Relaxed surfaces of Y2LaAg3F12 (P3)

Miller indices refer to the conventional cell with roughly a = 6.3 Å, c = 7.1 Å. A slab's termination, or an adsorbate's site, needn't be the most stable one. Unless it was free, the lattice is the bulk crystal's, which may come from another functional.

A (11-20) slab (12 Ag, 48 F, 4 La and 8 Y atoms), relaxed in r2SCAN with the first 26 atoms held:
72
Lattice="7.1315 0 0 0 10.8389 0 0 0 28.3336" pbc="T T F"
F 0.027 8.619 12.073
F 3.573 8.599 12.126
Ag 1.109 0 12.724
Ag 4.073 0 12.724
Ag 3.582 3.613 12.724
La 7.083 3.613 12.724
Y 1.837 7.226 12.724
Y 5.34 7.226 12.724
F 1.712 2.114 13.575
F 5.431 2.057 13.579
F 1.712 5.099 13.596
F 5.431 5.132 13.644
F 1.712 9.045 14.13
F 5.431 9.07 14.078
F 3.573 7.057 14.212
F 0.027 7.093 14.256
F 0.027 0.546 14.972
F 3.573 0.602 14.963
F 0.027 3.199 15.202
F 3.573 3.179 15.255
Y 1.837 1.806 15.853
Y 5.34 1.806 15.853
Ag 1.109 5.419 15.853
Ag 4.073 5.419 15.853
Ag 3.582 9.032 15.853
La 7.083 9.032 15.853
F 0.402 7.169 8.23
F 5.214 9.117 8.207
F 7.115 0.546 8.713
F 3.558 0.758 8.663
F 0.037 3.029 8.837
F 3.569 3.218 8.909
Ag 0.687 5.325 9.362
La 6.987 8.945 9.548
Y 1.808 1.788 9.614
Y 5.337 1.757 9.641
Ag 3.492 9.01 9.607
Ag 3.705 5.327 9.745
F 1.709 10.489 10.396
F 5.378 7.361 10.476
F 1.807 7.523 10.479
F 5.414 10.614 10.637
F 5.454 3.62 10.91
F 1.649 3.716 10.874
F 3.518 1.705 11.099
F 0.072 1.671 11.165
F 0.029 5.957 11.852
F 3.573 5.993 11.896
F 1.683 7.509 16.749
F 1.744 10.508 16.672
F 5.417 10.537 16.746
F 5.414 7.612 16.895
F 5.414 3.657 17.169
F 0.012 1.645 17.335
F 3.551 1.65 17.336
F 1.672 3.612 17.264
F 3.462 5.987 18.05
F 7.039 5.938 18.063
F 0.326 8.898 18.418
F 3.574 8.726 18.627
Ag 1.245 0.021 19.025
Ag 4.227 0.044 18.953
La 7.012 3.508 18.972
Y 1.703 7.082 19.025
Ag 3.459 3.485 19.099
Y 5.181 7.019 19.067
F 5.372 1.908 19.608
F 1.513 2.016 19.83
F 1.572 5.004 19.81
F 5.311 4.962 19.837
F 6.982 7.302 20.301
F 3.426 7.067 20.428

A (01-12) slab (12 Ag, 48 F, 4 La and 8 Y atoms), relaxed in r2SCAN with the first 28 atoms held:
72
Lattice="6.2578 0 0 0 12.9746 0 0 0 27.2238" pbc="T T F"
F 2.478 2.688 11.641
F 5.66 9.147 11.646
La 0 2.992 11.931
Ag 3.129 9.515 11.877
Ag 3.129 5.137 11.957
Y 0 7.046 12.341
Y 3.129 0.524 12.394
F 0.855 0.784 12.456
Ag 0 11.294 12.46
F 3.98 7.235 12.616
F 5.377 4.999 13.161
F 2.239 11.522 13.208
F 4.483 2.115 13.331
F 1.406 8.497 13.446
F 1.532 5.941 13.781
F 4.617 12.387 13.778
F 0.92 3.352 14.146
F 4.001 9.728 14.256
F 2.531 0.7 14.625
F 5.607 7.215 14.62
Ag 0 1.067 14.856
La 3.129 7.519 14.91
Ag 0 9.664 14.936
Y 3.129 11.574 15.32
Ag 3.129 2.846 15.438
Y 0 5.052 15.373
F 3.984 5.311 15.435
F 0.851 11.762 15.594
F 3.065 0.81 7.983
F 1.549 10.064 8.025
F 4.853 3.014 8.113
F 0.91 7.247 8.345
F 5.344 11.867 8.428
Ag 5.993 0.99 8.453
F 2.465 4.539 8.75
Ag 6.254 4.996 8.773
La 3.117 11.572 8.971
F 4.344 9.439 9.098
Y 3.145 2.578 9.381
Ag 3.122 6.626 9.422
Y 0.207 8.963 9.427
F 0.869 2.634 9.615
F 5.312 7.03 10.245
F 2.274 0.417 10.312
F 4.574 4.028 10.542
F 1.391 10.598 10.484
F 4.639 1.412 10.783
F 1.558 7.844 10.881
F 4.047 11.729 11.196
F 0.866 5.21 11.29
F 5.356 3.05 16.143
F 2.208 9.536 16.18
F 1.434 6.543 16.347
F 4.588 0.02 16.437
F 4.672 10.432 16.719
F 1.47 3.868 16.814
F 3.95 7.797 17.18
F 1.02 1.182 17.395
F 5.687 5.206 17.627
F 2.505 11.781 17.609
Ag 3.27 5.359 17.831
Ag 3.232 1.326 17.902
La 6.213 11.942 17.905
Y 6.156 2.975 18.235
Y 3.099 9.529 18.273
F 4.062 3.291 18.699
F 1.025 10.04 18.762
Ag 0.996 6.336 19.002
F 5.443 0.939 19.063
F 4.556 10.767 19.28
F 2.529 7.851 19.477
F 0.925 4.079 19.677

A (10-12) slab (12 Ag, 48 F, 4 La and 8 Y atoms), relaxed in r2SCAN with the first 26 atoms held:
72
Lattice="6.2578 0 0 0 12.9746 0 0 0 27.2346" pbc="T T F"
F 5.66 7.755 11.646
F 2.478 1.262 11.673
La 0 0.875 11.838
Ag 3.129 7.398 11.892
Y 3.129 3.421 12.42
Y 0 9.873 12.367
F 0.851 3.094 12.485
F 3.984 9.714 12.581
F 2.239 5.381 13.208
F 5.377 11.926 13.194
F 4.535 1.832 13.315
Ag 0 6.159 13.295
F 1.354 8.383 13.457
Ag 3.129 0.002 13.797
F 4.617 4.516 13.778
F 1.532 10.984 13.814
F 0.872 0.601 14.125
F 4.049 7.146 14.271
F 2.531 3.228 14.625
F 5.607 9.709 14.652
La 3.129 9.322 14.816
Ag 0 2.871 14.871
Y 3.129 5.346 15.346
Y 0 11.868 15.399
F 3.98 11.542 15.463
F 0.855 5.187 15.56
F 4.645 0.611 8.036
F 1.598 6.956 8.01
F 3.273 3.253 8.111
F 0.605 9.603 8.136
Ag 2.929 9.861 8.498
Ag 6.132 11.91 8.686
F 2.423 12.172 8.834
F 5.469 5.799 8.949
F 4.105 7.904 8.911
La 3.127 5.449 8.951
Y 3.142 1.321 9.328
Y 0.06 7.94 9.415
F 0.912 1.235 9.626
F 2.192 3.65 10.344
F 5.332 9.922 10.302
F 1.485 6.387 10.455
F 4.502 12.912 10.583
F 4.595 2.563 10.762
F 1.522 9.073 10.808
Ag 6.245 4.543 10.881
Ag 3.109 11.11 10.959
F 4.002 5.214 11.197
F 0.863 11.678 11.326
F 5.326 0.836 16.087
F 2.213 7.444 16.161
Ag 3.076 1.663 16.264
F 1.46 10.31 16.339
F 4.518 3.903 16.469
F 4.664 6.505 16.737
F 1.423 0.01 16.826
Ag 0.005 8.578 16.974
F 0.965 2.714 17.183
F 3.999 9.091 17.181
F 2.444 5.236 17.62
F 5.659 11.613 17.602
La 6.203 4.883 17.845
Ag 3.252 11.612 17.841
Y 6.097 1.042 18.212
Y 3.085 7.332 18.271
F 3.987 0.786 18.435
F 0.887 7.033 18.551
Ag 0.999 10.627 19.092
F 5.751 3.009 19.192
F 4.567 6.173 19.287
F 2.481 9.053 19.426
F 0.733 12.794 19.678

A (11-21) slab (12 Ag, 48 F, 4 La and 8 Y atoms), relaxed in r2SCAN with the first 27 atoms held:
72
Lattice="9.4878 0 0 -3.2967 8.8967 0 0 0 27.16" pbc="T T F"
F 6.793 5.774 11.477
Ag -0.4 6.881 11.639
F -0.216 2.146 12.011
La 4.091 1.555 12.104
F 6.551 1.654 12.195
F 1.542 8.105 12.175
F -0.507 4.77 12.684
F 2.535 5.572 12.699
Y 4.845 5.432 12.804
F 4.103 7.62 12.966
Ag 9.253 0.164 13.313
Ag 1.46 3.386 13.51
F 6.641 4.02 13.476
F 2.243 0.945 13.551
F 4.02 3.454 13.609
F 6.413 6.587 14.007
F -0.159 7.379 14.132
Y 2.212 7.264 14.211
F 4.729 0.607 14.342
Ag 7.025 1.714 14.504
F 3.911 5.876 14.876
F -0.522 2.939 15.041
La -1.269 5.285 14.969
F 1.19 5.384 15.06
F 3.62 8.5 15.549
F 0.472 0.406 15.564
Y 2.781 0.266 15.669
F 4.342 0.908 7.102
F 4.899 5.375 7.848
Ag 4.671 3.107 8.115
F -2.347 8.785 8.434
Y 0.086 8.813 8.649
F 2.386 1.983 8.682
La 6.199 6.552 9.244
F -0.892 6.793 9.154
F 6.921 4.319 9.319
F 1.711 7.48 9.273
F 4.777 1.206 9.846
F 7.956 1.77 9.79
Y 0.686 1.623 10.032
F 0.054 3.806 10.052
Ag 1.752 5.409 10.375
Ag 3.492 8.579 10.53
F 2.457 0.223 10.737
F 4.294 6.18 10.693
F 6.003 8.515 10.779
F 2.265 2.815 11.233
Y 7.555 3.499 11.247
F 5.196 3.686 11.316
F 2.04 2.418 15.906
Ag 3.827 3.901 16.141
Ag 5.542 7.163 16.238
F 6.298 4.859 16.414
F 1.288 7.759 16.369
F -1.356 7.21 16.451
F 7.146 2.21 16.844
F 4.315 1.383 16.904
Y 0.086 2.125 17.128
F -0.746 4.378 17.216
Ag 1.742 5.425 17.49
La 6.159 0.15 17.789
F 1.79 0.669 17.843
F 8.546 0.122 17.861
F 1.419 3.349 18.374
Y 6.775 3.885 18.392
F 4.643 4.35 18.362
Ag -2.352 7.607 18.67
F 2.579 7.097 18.801
Ag 3.368 2.43 18.95
F 8.39 2.541 19.025
F 5.7 2.009 19.225
F 7.134 5.627 19.54
